Relaxed structures from a DFT study of these cases:
- tetrakis(dimethylamido)hafnium adsorbed on a full inhibitor layer of ethanol (bound by EtOH → C2H5O* + ½ H2; 6.7 per nm²) on bare TiN(100)
- the reaction [C2H5O]* + Hf(NMe2)4 → NMe2* + [C2H5O]Hf(NMe2)3 (Hf(NMe2)4 = tetrakis(dimethylamido)hafnium) at a full inhibitor layer of ethanol (bound by EtOH → C2H5O* + ½ H2; 6.7 per nm²) on bare TiN(100)
- tetrakis(dimethylamido)hafnium adsorbed on a full inhibitor layer of ethanol (bound by EtOH → C2H5O* + ½ H2; 6.7 per nm²), less one molecule per cell, on bare TiN(100)
- the reaction [C2H5O]* + Hf(NMe2)4 → NMe2* + [C2H5O]Hf(NMe2)3 (Hf(NMe2)4 = tetrakis(dimethylamido)hafnium) at a full inhibitor layer of ethanol (bound by EtOH → C2H5O* + ½ H2; 6.7 per nm²), less one molecule per cell, on bare TiN(100)

They can include metastable forms and reference structures, such as a clean host or a free molecule. Learned potentials proposed many of the starting structures, and made any amorphous part.

A slab (C30H79HfN84O11Ti80), relaxed in r2SCAN+rVV10 with the first 80 atoms held:
285
Lattice="13.3585 0 0 0 13.3585 0 0 0 32.5" pbc="T T F"
N 0 0 6
N 6.679 0 6
Ti 4.676 0.668 6
Ti 11.355 0.668 6
N 2.672 1.336 6
N 9.351 1.336 6
Ti 0.668 2.004 6
Ti 7.347 2.004 6
N 5.343 2.672 6
N 12.023 2.672 6
Ti 3.34 3.34 6
Ti 10.019 3.34 6
N 1.336 4.008 6
N 8.015 4.008 6
Ti 6.011 4.676 6
Ti 12.691 4.676 6
N 4.008 5.343 6
N 10.687 5.343 6
Ti 2.004 6.011 6
Ti 8.683 6.011 6
N 0 6.679 6
N 6.679 6.679 6
Ti 4.676 7.347 6
Ti 11.355 7.347 6
N 2.672 8.015 6
N 9.351 8.015 6
Ti 0.668 8.683 6
Ti 7.347 8.683 6
N 5.343 9.351 6
N 12.023 9.351 6
Ti 3.34 10.019 6
Ti 10.019 10.019 6
N 1.336 10.687 6
N 8.015 10.687 6
Ti 6.011 11.355 6
Ti 12.691 11.355 6
N 4.008 12.023 6
N 10.687 12.023 6
Ti 2.004 12.691 6
Ti 8.683 12.691 6
Ti 0 0 8.112
Ti 6.679 0 8.112
N 4.676 0.668 8.112
N 11.355 0.668 8.112
Ti 2.672 1.336 8.112
Ti 9.351 1.336 8.112
N 0.668 2.004 8.112
N 7.347 2.004 8.112
Ti 5.343 2.672 8.112
Ti 12.023 2.672 8.112
N 3.34 3.34 8.112
N 10.019 3.34 8.112
Ti 1.336 4.008 8.112
Ti 8.015 4.008 8.112
N 6.011 4.676 8.112
N 12.691 4.676 8.112
Ti 4.008 5.343 8.112
Ti 10.687 5.343 8.112
N 2.004 6.011 8.112
N 8.683 6.011 8.112
Ti 0 6.679 8.112
Ti 6.679 6.679 8.112
N 4.676 7.347 8.112
N 11.355 7.347 8.112
Ti 2.672 8.015 8.112
Ti 9.351 8.015 8.112
N 0.668 8.683 8.112
N 7.347 8.683 8.112
Ti 5.343 9.351 8.112
Ti 12.023 9.351 8.112
N 3.34 10.019 8.112
N 10.019 10.019 8.112
Ti 1.336 10.687 8.112
Ti 8.015 10.687 8.112
N 6.011 11.355 8.112
N 12.691 11.355 8.112
Ti 4.008 12.023 8.112
Ti 10.687 12.023 8.112
N 2.004 12.691 8.112
N 8.683 12.691 8.112
Ti 4.677 0.638 10.222
Ti 11.362 0.71 10.216
N 9.349 1.332 10.243
Ti 0.67 2.006 10.224
Ti 7.352 2.007 10.229
N 5.346 2.673 10.245
Ti 3.339 3.333 10.226
Ti 10.024 3.366 10.225
N 1.332 4.02 10.239
Ti 12.651 4.639 10.219
Ti 6.018 4.712 10.222
Ti 2.041 6.039 10.22
Ti 8.677 5.977 10.227
N 0.003 6.668 10.236
Ti 4.666 7.319 10.222
Ti 11.353 7.361 10.221
N 9.346 8.006 10.236
Ti 0.669 8.685 10.219
Ti 7.346 8.683 10.224
N 5.343 9.351 10.245
Ti 3.335 10.01 10.224
Ti 10.019 10.019 10.221
N 1.339 10.699 10.233
Ti 12.682 11.315 10.219
Ti 6.016 11.385 10.222
N 10.684 12.033 10.238
Ti 2.041 12.722 10.214
Ti 8.644 12.656 10.212
N 0.003 13.349 10.238
N 6.678 0.006 10.265
N 2.677 1.343 10.258
N 12.02 2.669 10.263
N 8.013 4.002 10.263
N 4.01 5.337 10.266
N 10.684 5.351 10.266
N 6.681 6.685 10.262
N 2.674 8.021 10.257
N 12.021 9.346 10.254
N 8.011 10.678 10.259
N 4.01 12.016 10.267
Ti 13.352 0.018 12.21
Ti 9.357 1.331 12.214
Ti 5.343 2.67 12.213
Ti 1.329 3.991 12.219
Ti 13.355 6.703 12.203
Ti 9.359 8.029 12.214
Ti 5.341 9.349 12.211
Ti 1.328 10.679 12.211
Ti 10.695 12.004 12.21
N 4.675 0.681 12.315
N 11.349 0.651 12.346
N 0.664 2.003 12.303
N 7.349 1.999 12.303
N 3.336 3.334 12.308
N 10.025 3.324 12.312
N 6.018 4.666 12.307
N 12.697 4.676 12.314
N 1.987 6.017 12.328
N 8.68 6.018 12.301
N 4.67 7.364 12.309
N 11.362 7.363 12.306
N 0.662 8.686 12.305
N 7.346 8.689 12.308
N 3.335 10.01 12.309
N 10.031 10.016 12.313
N 6.016 11.337 12.31
N 12.693 11.366 12.348
N 1.987 12.693 12.322
N 8.699 12.691 12.324
Ti 10.707 5.339 12.537
Ti 3.99 5.355 12.541
Ti 3.992 12.031 12.542
Ti 2.675 1.343 12.561
Ti 12.019 2.66 12.607
Ti 8.009 4.005 12.569
Ti 6.696 6.676 12.564
Ti 2.67 8.029 12.578
Ti 12.023 9.35 12.574
Ti 8.007 10.673 12.565
Ti 6.698 13.353 12.57
O 6.682 0.102 14.381
O 2.578 1.345 14.38
O 12.079 2.638 14.41
O 8.043 3.9 14.367
O 4.022 5.2 14.358
O 10.695 5.537 14.356
O 6.675 6.815 14.368
O 2.566 8.023 14.398
O 12.14 9.389 14.402
O 8.135 10.668 14.376
O 3.994 11.875 14.356
H 4.344 3.235 14.833
H 0.174 4.887 14.761
H 10.277 7.507 14.775
H 1.237 3.446 14.923
H 4.314 9.921 14.876
H 6.438 8.743 15.006
H 0.701 9.757 15.04
H 10.039 11.102 14.998
H 5.71 4.352 15.13
H 4.921 0.698 15.223
H 0.745 0.894 15.163
H 6.204 1.926 15.17
C 4.619 4.242 15.192
H 2.078 6.2 15.161
H 9.004 6.326 15.189
C 10.089 6.494 15.184
H 0.774 7.412 15.19
H 5.022 7.67 15.202
H 12.928 11.119 15.162
C 5.999 0.858 15.346
H 8.543 2.155 15.307
C 1.859 7.256 15.339
C 6.117 7.725 15.28
C 13.017 10.028 15.289
C 4.52 10.936 15.254
H 5.61 11.068 15.308
C 8.993 11.207 15.34
H 1.977 12.97 15.274
C 1.812 0.696 15.356
C 8.678 3.244 15.427
H 9.754 3.451 15.372
C 0.432 4.032 15.387
H 8.774 12.279 15.45
C 12.557 3.179 15.609
H 11.864 0.31 15.878
H 11.766 3.794 16.054
H 12.771 2.362 16.313
H 0.814 4.415 16.337
H 11.752 6.55 16.548
H 9.072 9.422 16.537
C 4.142 4.389 16.624
C 10.667 6.429 16.585
H 2.801 10.925 16.55
C 3.88 11.086 16.619
C 6.447 0.478 16.745
C 2.195 1.188 16.738
H 3.057 4.293 16.675
C 6.565 7.422 16.697
C 12.705 9.635 16.719
C 8.817 10.477 16.657
H 11.445 12.145 16.681
H 7.054 3.421 16.847
C 8.104 3.706 16.754
H 8.167 4.792 16.826
H 7.648 7.521 16.791
C 2.252 7.633 16.753
C 12 13.085 16.806
H 7.502 0.716 16.895
H 3.264 1.037 16.906
H 1.977 2.25 16.852
H 3.323 7.476 16.896
H 12.86 8.566 16.864
H 6.311 12.766 16.91
H 13.061 12.826 16.881
H 9.973 1.409 16.956
H 4.419 5.363 17.03
H 6.29 6.404 16.977
H 2.028 8.68 16.961
H 11.663 9.862 16.953
H 7.779 10.545 16.991
H 4.05 12.088 17.018
H 10.443 5.467 17.052
H 10.254 7.222 17.214
H 4.582 3.612 17.255
H 4.29 10.356 17.321
H 6.097 8.117 17.399
H 13.344 10.173 17.421
H 9.458 10.903 17.433
H 1.659 0.644 17.519
H 5.865 1.022 17.494
H 1.714 7.013 17.475
H 8.654 3.268 17.589
H 9.521 13.26 17.764
C 10.154 0.797 17.853
N 11.553 0.452 17.974
H 12.855 4.558 18.133
H 1.137 11.892 18.332
H 9.813 1.359 18.727
H 11.525 3.584 18.769
H 1.817 3.977 18.771
C 12.515 3.987 19.009
H 2.644 12.203 19.197
C 1.565 12.033 19.328
N 0.078 2.926 19.36
Hf 12.743 1.02 19.537
C 1.402 3.435 19.635
H 12.388 4.706 19.834
H 2.087 2.617 19.87
H 1.447 11.085 19.875
N 0.929 13.131 20.015
H 1.403 4.137 20.483
H 10.809 12.614 20.674
N 11.488 1.197 21.124
H 2.574 0.221 21.274
C 1.504 13.332 21.334
C 10.668 0.04 21.426
H 9.596 0.291 21.436
H 11.962 3.101 21.846
H 1.004 0.797 21.856
H 1.406 12.436 21.964
C 11.333 2.247 22.102
H 10.291 2.597 22.159
H 10.913 12.963 22.407
H 11.612 1.91 23.112

A slab (C30H79HfN84O11Ti80), relaxed in r2SCAN+rVV10 with the first 80 atoms held:
285
Lattice="13.3585 0 0 0 13.3585 0 0 0 32.5" pbc="T T F"
N 0 0 6
N 6.679 0 6
Ti 4.676 0.668 6
Ti 11.355 0.668 6
N 2.672 1.336 6
N 9.351 1.336 6
Ti 0.668 2.004 6
Ti 7.347 2.004 6
N 5.343 2.672 6
N 12.023 2.672 6
Ti 3.34 3.34 6
Ti 10.019 3.34 6
N 1.336 4.008 6
N 8.015 4.008 6
Ti 6.011 4.676 6
Ti 12.691 4.676 6
N 4.008 5.343 6
N 10.687 5.343 6
Ti 2.004 6.011 6
Ti 8.683 6.011 6
N 0 6.679 6
N 6.679 6.679 6
Ti 4.676 7.347 6
Ti 11.355 7.347 6
N 2.672 8.015 6
N 9.351 8.015 6
Ti 0.668 8.683 6
Ti 7.347 8.683 6
N 5.343 9.351 6
N 12.023 9.351 6
Ti 3.34 10.019 6
Ti 10.019 10.019 6
N 1.336 10.687 6
N 8.015 10.687 6
Ti 6.011 11.355 6
Ti 12.691 11.355 6
N 4.008 12.023 6
N 10.687 12.023 6
Ti 2.004 12.691 6
Ti 8.683 12.691 6
Ti 0 0 8.112
Ti 6.679 0 8.112
N 4.676 0.668 8.112
N 11.355 0.668 8.112
Ti 2.672 1.336 8.112
Ti 9.351 1.336 8.112
N 0.668 2.004 8.112
N 7.347 2.004 8.112
Ti 5.343 2.672 8.112
Ti 12.023 2.672 8.112
N 3.34 3.34 8.112
N 10.019 3.34 8.112
Ti 1.336 4.008 8.112
Ti 8.015 4.008 8.112
N 6.011 4.676 8.112
N 12.691 4.676 8.112
Ti 4.008 5.343 8.112
Ti 10.687 5.343 8.112
N 2.004 6.011 8.112
N 8.683 6.011 8.112
Ti 0 6.679 8.112
Ti 6.679 6.679 8.112
N 4.676 7.347 8.112
N 11.355 7.347 8.112
Ti 2.672 8.015 8.112
Ti 9.351 8.015 8.112
N 0.668 8.683 8.112
N 7.347 8.683 8.112
Ti 5.343 9.351 8.112
Ti 12.023 9.351 8.112
N 3.34 10.019 8.112
N 10.019 10.019 8.112
Ti 1.336 10.687 8.112
Ti 8.015 10.687 8.112
N 6.011 11.355 8.112
N 12.691 11.355 8.112
Ti 4.008 12.023 8.112
Ti 10.687 12.023 8.112
N 2.004 12.691 8.112
N 8.683 12.691 8.112
Ti 4.678 0.638 10.221
Ti 11.362 0.709 10.215
N 9.349 1.332 10.243
Ti 0.671 2.006 10.222
Ti 7.352 2.007 10.228
N 5.346 2.673 10.244
Ti 3.339 3.336 10.225
Ti 10.022 3.366 10.224
N 1.332 4.021 10.238
Ti 12.651 4.641 10.217
Ti 6.018 4.711 10.222
Ti 2.041 6.038 10.218
Ti 8.677 5.978 10.227
N 0.003 6.668 10.235
Ti 4.667 7.319 10.221
Ti 11.352 7.361 10.22
N 9.346 8.005 10.234
Ti 0.669 8.686 10.218
Ti 7.347 8.682 10.224
N 5.343 9.351 10.244
Ti 3.335 10.011 10.223
Ti 10.018 10.02 10.22
N 1.339 10.699 10.231
Ti 12.681 11.316 10.218
Ti 6.015 11.384 10.222
N 10.683 12.033 10.237
Ti 2.041 12.72 10.212
Ti 8.644 12.657 10.211
N 0.003 13.349 10.237
N 6.678 0.005 10.265
N 2.677 1.343 10.257
N 12.019 2.67 10.264
N 8.012 4.002 10.263
N 4.01 5.337 10.266
N 10.683 5.351 10.265
N 6.682 6.685 10.262
N 2.674 8.021 10.257
N 12.021 9.346 10.255
N 8.01 10.678 10.259
N 4.01 12.016 10.266
Ti 13.353 0.017 12.21
Ti 9.357 1.331 12.214
Ti 5.344 2.671 12.213
Ti 1.329 3.993 12.22
Ti 13.355 6.703 12.203
Ti 9.359 8.029 12.215
Ti 5.342 9.349 12.212
Ti 1.327 10.68 12.211
Ti 10.694 12.005 12.211
N 4.677 0.68 12.314
N 11.349 0.651 12.346
N 0.665 2.003 12.298
N 7.349 1.998 12.301
N 3.337 3.335 12.307
N 10.024 3.323 12.31
N 6.019 4.664 12.309
N 12.697 4.679 12.307
N 1.986 6.018 12.328
N 8.682 6.017 12.303
N 4.671 7.363 12.309
N 11.361 7.363 12.306
N 0.661 8.687 12.305
N 7.347 8.69 12.308
N 3.336 10.011 12.308
N 10.03 10.016 12.311
N 6.015 11.337 12.31
N 12.694 11.366 12.344
N 1.986 12.692 12.318
N 8.699 12.691 12.324
Ti 10.706 5.341 12.539
Ti 3.99 5.354 12.545
Ti 3.992 12.027 12.549
Ti 2.676 1.346 12.551
Ti 12.02 2.662 12.592
Ti 8.011 4.001 12.575
Ti 6.696 6.675 12.562
Ti 2.669 8.03 12.576
Ti 12.022 9.351 12.571
Ti 8.011 10.673 12.566
Ti 6.695 13.352 12.57
O 6.676 0.101 14.381
O 2.569 1.345 14.368
O 12.095 2.66 14.398
O 8.051 3.883 14.374
O 4.018 5.197 14.361
O 10.7 5.53 14.359
O 6.673 6.814 14.367
O 2.571 8.034 14.395
O 12.129 9.398 14.402
O 8.141 10.672 14.38
O 3.986 11.876 14.359
H 0.178 4.937 14.718
H 4.342 3.235 14.846
H 10.26 7.491 14.794
H 1.275 3.513 14.861
H 4.236 9.928 14.938
H 6.4 8.749 14.974
H 0.69 9.775 15.031
H 10.038 11.136 15
H 0.708 0.887 15.084
H 5.703 4.358 15.145
H 12.92 11.141 15.126
H 4.92 0.697 15.234
H 6.212 1.916 15.197
C 4.613 4.245 15.204
H 2.116 6.228 15.212
H 9.006 6.293 15.21
C 10.089 6.474 15.198
H 0.796 7.423 15.223
H 5.013 7.647 15.209
H 1.932 12.958 15.209
C 1.769 0.681 15.308
H 8.596 2.137 15.295
C 0.462 4.083 15.334
C 6.107 7.728 15.27
C 13.007 10.053 15.275
C 4.465 10.946 15.292
C 8.988 11.263 15.323
C 6 0.847 15.358
C 8.693 3.229 15.43
H 9.762 3.471 15.39
C 1.884 7.286 15.364
H 5.558 11.048 15.364
H 8.771 12.34 15.369
C 12.608 3.207 15.577
H 11.962 0.358 15.897
H 11.824 3.81 16.052
H 12.861 2.388 16.264
H 0.847 4.47 16.281
C 4.133 4.395 16.634
C 10.676 6.409 16.595
H 11.76 6.541 16.553
H 9.074 9.56 16.641
H 2.723 11.031 16.557
C 3.806 11.157 16.643
C 6.446 0.442 16.75
C 2.107 1.136 16.712
H 3.05 4.279 16.692
C 6.587 7.465 16.684
C 12.7 9.694 16.715
C 8.794 10.615 16.68
H 11.226 12.349 16.742
H 7.037 3.365 16.815
C 8.088 3.649 16.758
H 7.67 7.583 16.753
C 2.285 7.71 16.762
H 12.976 12.605 16.843
C 12.011 13.115 16.819
H 7.506 0.661 16.902
H 3.175 1.003 16.897
H 1.868 2.191 16.858
H 8.153 4.733 16.869
H 3.359 7.57 16.901
H 12.82 8.622 16.877
H 2.05 8.76 16.94
H 6.294 12.73 16.9
H 4.396 5.377 17.031
H 6.334 6.45 16.993
H 11.671 9.966 16.961
H 7.747 10.683 16.982
H 4.002 12.164 17.015
H 10.611 2.016 17.078
H 10.462 5.446 17.064
H 10.258 7.198 17.226
H 4.589 3.63 17.27
H 6.122 8.169 17.379
H 0.012 10.223 17.397
H 4.179 10.435 17.373
H 9.404 11.109 17.441
H 1.558 0.551 17.455
H 5.872 0.982 17.509
H 1.761 7.107 17.509
H 8.615 3.181 17.592
H 9.729 0.72 17.908
N 11.85 0.571 17.999
C 10.631 1.353 17.952
H 12.904 3.511 18.222
H 10.536 1.992 18.844
H 0.911 4.281 19.048
H 1.67 11.15 19.033
C 13.277 3.825 19.198
H 3.225 13.089 19.213
H 12.612 4.62 19.573
Hf 12.83 0.757 19.768
H 0.062 11.289 19.769
N 1.206 13.056 19.835
H 2.625 1.235 19.932
C 1.107 11.61 19.859
C 2.571 0.146 19.994
N 13.336 2.702 20.105
H 9.834 0.001 20.294
H 1.5 11.188 20.796
H 2.99 13.192 20.963
N 11.684 0.009 21.289
C 10.263 13.107 21.267
C 0.385 3.108 21.434
H 1.388 3.561 21.43
H 10.042 12.046 21.459
H 13.052 3.846 21.869
H 9.725 0.333 22.03
H 0.416 2.25 22.113
H 13.353 13.141 22.547
C 12.267 13.007 22.564
H 12.073 11.952 22.814
H 11.866 0.256 23.39

A slab (C22H55N80O11Ti80), relaxed in r2SCAN+rVV10 with the first 80 atoms held:
248
Lattice="13.3585 0 0 0 13.3585 0 0 0 25" pbc="T T F"
N 0 0 6
N 6.679 0 6
Ti 4.676 0.668 6
Ti 11.355 0.668 6
N 2.672 1.336 6
N 9.351 1.336 6
Ti 0.668 2.004 6
Ti 7.347 2.004 6
N 5.343 2.672 6
N 12.023 2.672 6
Ti 3.34 3.34 6
Ti 10.019 3.34 6
N 1.336 4.008 6
N 8.015 4.008 6
Ti 6.011 4.676 6
Ti 12.691 4.676 6
N 4.008 5.343 6
N 10.687 5.343 6
Ti 2.004 6.011 6
Ti 8.683 6.011 6
N 0 6.679 6
N 6.679 6.679 6
Ti 4.676 7.347 6
Ti 11.355 7.347 6
N 2.672 8.015 6
N 9.351 8.015 6
Ti 0.668 8.683 6
Ti 7.347 8.683 6
N 5.343 9.351 6
N 12.023 9.351 6
Ti 3.34 10.019 6
Ti 10.019 10.019 6
N 1.336 10.687 6
N 8.015 10.687 6
Ti 6.011 11.355 6
Ti 12.691 11.355 6
N 4.008 12.023 6
N 10.687 12.023 6
Ti 2.004 12.691 6
Ti 8.683 12.691 6
Ti 0 0 8.112
Ti 6.679 0 8.112
N 4.676 0.668 8.112
N 11.355 0.668 8.112
Ti 2.672 1.336 8.112
Ti 9.351 1.336 8.112
N 0.668 2.004 8.112
N 7.347 2.004 8.112
Ti 5.343 2.672 8.112
Ti 12.023 2.672 8.112
N 3.34 3.34 8.112
N 10.019 3.34 8.112
Ti 1.336 4.008 8.112
Ti 8.015 4.008 8.112
N 6.011 4.676 8.112
N 12.691 4.676 8.112
Ti 4.008 5.343 8.112
Ti 10.687 5.343 8.112
N 2.004 6.011 8.112
N 8.683 6.011 8.112
Ti 0 6.679 8.112
Ti 6.679 6.679 8.112
N 4.676 7.347 8.112
N 11.355 7.347 8.112
Ti 2.672 8.015 8.112
Ti 9.351 8.015 8.112
N 0.668 8.683 8.112
N 7.347 8.683 8.112
Ti 5.343 9.351 8.112
Ti 12.023 9.351 8.112
N 3.34 10.019 8.112
N 10.019 10.019 8.112
Ti 1.336 10.687 8.112
Ti 8.015 10.687 8.112
N 6.011 11.355 8.112
N 12.691 11.355 8.112
Ti 4.008 12.023 8.112
Ti 10.687 12.023 8.112
N 2.004 12.691 8.112
N 8.683 12.691 8.112
Ti 4.676 0.64 10.223
Ti 11.362 0.71 10.215
N 9.349 1.332 10.242
Ti 0.67 2.005 10.223
Ti 7.35 2.006 10.229
N 5.346 2.673 10.246
Ti 3.341 3.333 10.226
Ti 10.024 3.366 10.225
N 1.333 4.021 10.238
Ti 12.651 4.64 10.218
Ti 6.018 4.711 10.223
Ti 2.041 6.04 10.218
Ti 8.677 5.978 10.228
N 0.003 6.667 10.238
Ti 4.667 7.319 10.222
Ti 11.353 7.362 10.223
N 9.346 8.005 10.237
Ti 0.668 8.684 10.219
Ti 7.348 8.682 10.225
N 5.343 9.351 10.246
Ti 3.336 10.01 10.222
Ti 10.019 10.018 10.221
N 1.339 10.699 10.231
Ti 12.681 11.315 10.217
Ti 6.016 11.385 10.223
N 10.683 12.033 10.236
Ti 2.041 12.722 10.213
Ti 8.643 12.657 10.212
N 0.003 13.348 10.235
N 6.677 0.006 10.266
N 2.677 1.343 10.259
N 12.02 2.67 10.263
N 8.012 4.002 10.263
N 4.01 5.337 10.268
N 10.684 5.352 10.267
N 6.682 6.685 10.263
N 2.674 8.021 10.257
N 12.021 9.346 10.254
N 8.011 10.678 10.259
N 4.01 12.017 10.266
Ti 13.351 0.017 12.208
Ti 9.358 1.332 12.213
Ti 5.342 2.669 12.216
Ti 1.33 3.993 12.216
Ti 13.355 6.702 12.207
Ti 9.362 8.027 12.218
Ti 5.341 9.349 12.213
Ti 1.328 10.68 12.209
Ti 10.693 12.005 12.208
N 4.673 0.682 12.318
N 11.349 0.65 12.342
N 0.663 2.003 12.3
N 7.349 1.998 12.302
N 3.334 3.332 12.313
N 10.026 3.323 12.309
N 6.019 4.665 12.31
N 12.7 4.677 12.318
N 1.988 6.016 12.327
N 8.681 6.017 12.302
N 4.671 7.364 12.312
N 11.364 7.366 12.311
N 0.661 8.688 12.306
N 7.347 8.69 12.31
N 3.335 10.011 12.306
N 10.032 10.017 12.311
N 6.016 11.337 12.309
N 12.693 11.367 12.339
N 1.987 12.691 12.318
N 8.698 12.691 12.324
Ti 10.706 5.334 12.535
Ti 3.99 5.355 12.544
Ti 3.992 12.029 12.543
Ti 2.67 1.344 12.565
Ti 12.024 2.66 12.607
Ti 8.007 4.004 12.567
Ti 6.697 6.678 12.568
Ti 2.67 8.03 12.575
Ti 12.025 9.356 12.582
Ti 8.01 10.671 12.566
Ti 6.695 13.354 12.573
O 6.669 0.099 14.381
O 2.527 1.305 14.387
O 12.079 2.639 14.406
O 8.063 3.861 14.371
O 4.027 5.19 14.361
O 10.69 5.53 14.356
O 6.678 6.807 14.368
O 2.555 8.018 14.394
O 12.149 9.451 14.412
O 8.15 10.67 14.378
O 3.999 11.864 14.357
H 10.124 7.484 14.687
H 4.418 3.222 14.77
H 4.321 9.896 14.823
H 0.001 4.931 14.933
H 0.646 0.791 15.019
H 1.163 3.568 15.037
H 0.699 9.914 15.022
H 10.047 11.165 14.978
H 12.896 11.257 15.032
H 8.515 2.012 15.128
H 9.829 3.206 15.144
H 5.731 4.377 15.142
H 1.994 6.208 15.142
H 0.729 7.465 15.148
H 6.411 8.702 15.081
H 1.88 12.863 15.099
H 6.224 1.901 15.237
C 4.644 4.226 15.174
C 10.071 6.486 15.172
C 13.007 10.182 15.247
C 4.533 10.901 15.225
C 1.704 0.577 15.259
H 4.93 0.684 15.276
C 8.754 3.076 15.305
H 9.011 6.23 15.28
C 1.805 7.272 15.317
H 5.024 7.591 15.262
C 6.118 7.668 15.324
H 5.624 11.03 15.27
C 8.997 11.283 15.308
H 8.764 12.356 15.341
C 6.012 0.83 15.383
C 0.31 4.065 15.519
C 12.497 3.113 15.652
H 11.658 3.634 16.131
H 12.761 2.255 16.285
H 11.831 6.814 16.361
H 0.64 4.416 16.5
C 10.775 6.578 16.511
H 2.826 10.885 16.538
H 3.051 4.121 16.624
C 4.128 4.294 16.597
H 9.118 9.599 16.645
C 3.91 11.012 16.603
C 1.991 0.938 16.703
C 8.37 3.468 16.719
C 6.604 7.319 16.718
C 2.179 7.635 16.74
C 12.709 9.916 16.708
C 8.825 10.651 16.674
C 6.484 0.398 16.759
H 7.682 7.469 16.802
H 7.55 0.595 16.886
H 3.037 0.732 16.936
H 1.802 1.997 16.888
H 7.303 3.314 16.891
H 8.592 4.523 16.889
H 6.386 6.275 16.948
H 3.239 7.438 16.908
H 1.988 8.689 16.941
H 12.842 8.86 16.945
H 11.678 10.191 16.938
H 6.315 12.689 16.899
H 4.331 5.273 17.035
H 7.78 10.708 16.986
H 4.114 11.988 17.045
H 10.705 5.632 17.051
H 10.333 7.364 17.128
H 4.613 3.532 17.213
H 4.307 10.238 17.265
H 0.018 10.5 17.346
H 1.365 0.348 17.376
H 8.926 2.874 17.448
H 1.6 7.036 17.449
H 9.437 11.164 17.42
H 5.94 0.941 17.536
H 6.112 7.952 17.46
